Relaxed surfaces of Fe3GaIr2 (Immm)

Miller indices refer to the conventional cell with roughly a = 5.9 Å, b = 4.2 Å, c = 12.7 Å. A slab's termination, or an adsorbate's site, needn't be the most stable one. Unless it was free, the lattice is the bulk crystal's, which may come from another functional.

A (001) slab (12 Fe, 4 Ga and 8 Ir atoms, net moment 40.5 μB), relaxed in r2SCAN:
24
Lattice="4.195 0 0 0 5.8865 0 0 0 24.8973" pbc="T T F"
Ga 2.098 2.943 6.947
Fe 2.098 0 7.127
Ir 0 1.481 7.261
Ir 0 4.406 7.261
Fe 2.098 1.399 9.225
Fe 2.098 4.488 9.225
Fe 0 0 9.255
Fe 0 2.943 9.286
Fe 2.098 0 11.307
Ga 2.098 2.943 11.313
Ir 0 1.452 11.379
Ir 0 4.434 11.379
Ir 2.098 1.491 13.518
Ir 2.098 4.395 13.518
Ga 0 0 13.584
Fe 0 2.943 13.59
Fe 2.098 0 15.611
Fe 2.098 2.943 15.642
Fe 0 1.544 15.672
Fe 0 4.342 15.672
Ir 2.098 1.462 17.637
Ir 2.098 4.424 17.637
Fe 0 2.943 17.771
Ga 0 0 17.951

A (001) slab with O added as an adsorbate (24 Fe, 8 Ga, 16 Ir and 1 O atoms, net moment 80.4 μB), relaxed in r2SCAN with the first 24 atoms held:
49
Lattice="4.195 5.8865 0 -4.195 5.8865 0 0 0 24.8973" pbc="T T F"
Ga -2.098 2.943 5.697
Ga 2.098 2.943 5.697
Fe -2.098 5.886 5.877
Fe 2.098 5.886 5.877
Ir 0 1.481 6.011
Ir 0 4.406 6.011
Ir 0 7.367 6.011
Ir 0 10.292 6.011
Fe 0 0 8.005
Fe 0 2.943 8.036
Fe -2.098 4.488 7.975
Fe 2.098 4.488 7.975
Fe 0 5.886 8.005
Fe -2.098 7.285 7.975
Fe 2.098 7.285 7.975
Fe 0 8.83 8.036
Ir 0 1.452 10.129
Ga -2.098 2.943 10.063
Ga 2.098 2.943 10.063
Ir 0 4.434 10.129
Fe -2.098 5.886 10.057
Fe 2.098 5.886 10.057
Ir 0 7.338 10.129
Ir 0 10.321 10.129
Fe -0.008 2.943 12.335
Ir -2.1 4.395 12.269
Ir 2.092 4.393 12.269
Ga -0.005 5.886 12.334
Ga 4.19 5.887 12.334
Ir -2.103 7.38 12.269
Ir 2.095 7.378 12.269
Fe -0.007 8.83 12.361
Fe -2.119 5.887 14.347
Fe 2.076 5.886 14.347
Fe -0.02 1.56 14.433
Fe 2.078 2.943 14.395
Fe -0.02 4.326 14.433
Fe -0.003 7.411 14.42
Fe 2.077 8.83 14.398
Fe -0.003 10.248 14.42
Ir 2.08 4.445 16.378
Ir -2.123 4.46 16.436
Ir -2.115 7.328 16.378
Ir 2.072 7.313 16.436
Fe -0.062 8.83 16.482
Fe 0.067 2.943 16.618
Ga -0.005 5.919 16.683
Ga -0.005 11.741 16.683
O -1.52 2.943 17.685

A (001) slab with O added as an adsorbate (24 Fe, 8 Ga, 16 Ir and 1 O atoms, net moment 81.4 μB), relaxed in r2SCAN with the first 24 atoms held:
49
Lattice="4.195 5.8865 0 -4.195 5.8865 0 0 0 24.8973" pbc="T T F"
Ga -2.098 2.943 5.697
Ga 2.098 2.943 5.697
Fe -2.098 5.886 5.877
Fe 2.098 5.886 5.877
Ir 0 1.481 6.011
Ir 0 4.406 6.011
Ir 0 7.367 6.011
Ir 0 10.292 6.011
Fe 0 0 8.005
Fe 0 2.943 8.036
Fe -2.098 4.488 7.975
Fe 2.098 4.488 7.975
Fe 0 5.886 8.005
Fe -2.098 7.285 7.975
Fe 2.098 7.285 7.975
Fe 0 8.83 8.036
Ir 0 1.452 10.129
Ga -2.098 2.943 10.063
Ga 2.098 2.943 10.063
Ir 0 4.434 10.129
Fe -2.098 5.886 10.057
Fe 2.098 5.886 10.057
Ir 0 7.338 10.129
Ir 0 10.321 10.129
Ga 0.001 0.006 12.344
Fe 0.001 2.948 12.341
Ir -2.102 4.402 12.272
Ir 2.103 4.394 12.266
Ga 0.002 5.882 12.327
Ir -2.098 7.377 12.271
Ir 2.1 7.38 12.263
Fe 0.001 8.826 12.342
Fe 2.077 5.886 14.344
Fe -0.006 4.309 14.421
Fe -2.07 5.9 14.377
Fe -0.006 7.434 14.405
Fe -2.086 8.829 14.392
Fe 2.091 8.838 14.382
Fe -0.003 1.563 14.462
Fe -0.003 10.272 14.457
Ir -2.129 4.416 16.387
Ir 2.033 4.449 16.38
Ir 1.999 7.347 16.351
Ir -2.075 7.381 16.413
Fe -0.044 8.863 16.504
Fe -0.056 2.917 16.667
Ga -0.056 5.877 16.679
Ga 4.107 5.792 16.896
O 0.585 1.484 17.777

A (001) slab (24 Fe, 8 Ga and 16 Ir atoms, net moment 81.3 μB), relaxed in r2SCAN with the first 24 atoms held:
48
Lattice="4.195 5.8865 0 -4.195 5.8865 0 0 0 24.8973" pbc="T T F"
Ga -2.098 2.943 5.697
Ga 2.098 2.943 5.697
Fe -2.098 5.886 5.877
Fe 2.098 5.886 5.877
Ir 0 1.481 6.011
Ir 0 4.406 6.011
Ir 0 7.367 6.011
Ir 0 10.292 6.011
Fe 0 0 8.005
Fe 0 2.943 8.036
Fe -2.098 4.488 7.975
Fe 2.098 4.488 7.975
Fe 0 5.886 8.005
Fe -2.098 7.285 7.975
Fe 2.098 7.285 7.975
Fe 0 8.83 8.036
Ir 0 1.452 10.129
Ga -2.098 2.943 10.063
Ga 2.098 2.943 10.063
Ir 0 4.434 10.129
Fe -2.098 5.886 10.057
Fe 2.098 5.886 10.057
Ir 0 7.338 10.129
Ir 0 10.321 10.129
Fe -0.001 2.944 12.335
Ir -2.098 4.398 12.27
Ir 2.097 4.397 12.269
Ga 0 5.886 12.332
Ga 4.194 5.886 12.336
Ir -2.099 7.377 12.268
Ir 2.098 7.377 12.269
Fe 0 8.829 12.345
Fe 0.001 1.554 14.427
Fe -2.094 2.947 14.396
Fe 2.1 2.946 14.396
Fe 0 4.345 14.43
Fe -2.094 5.892 14.366
Fe 2.098 5.889 14.365
Fe 0.002 7.429 14.421
Fe 0.002 10.236 14.432
Ir -2.098 4.43 16.396
Ir 2.097 4.429 16.396
Ir -2.098 7.357 16.396
Ir 2.097 7.356 16.394
Fe 0 2.948 16.541
Fe 0.002 8.842 16.521
Ga -0.001 0.01 16.721
Ga 0 5.893 16.707
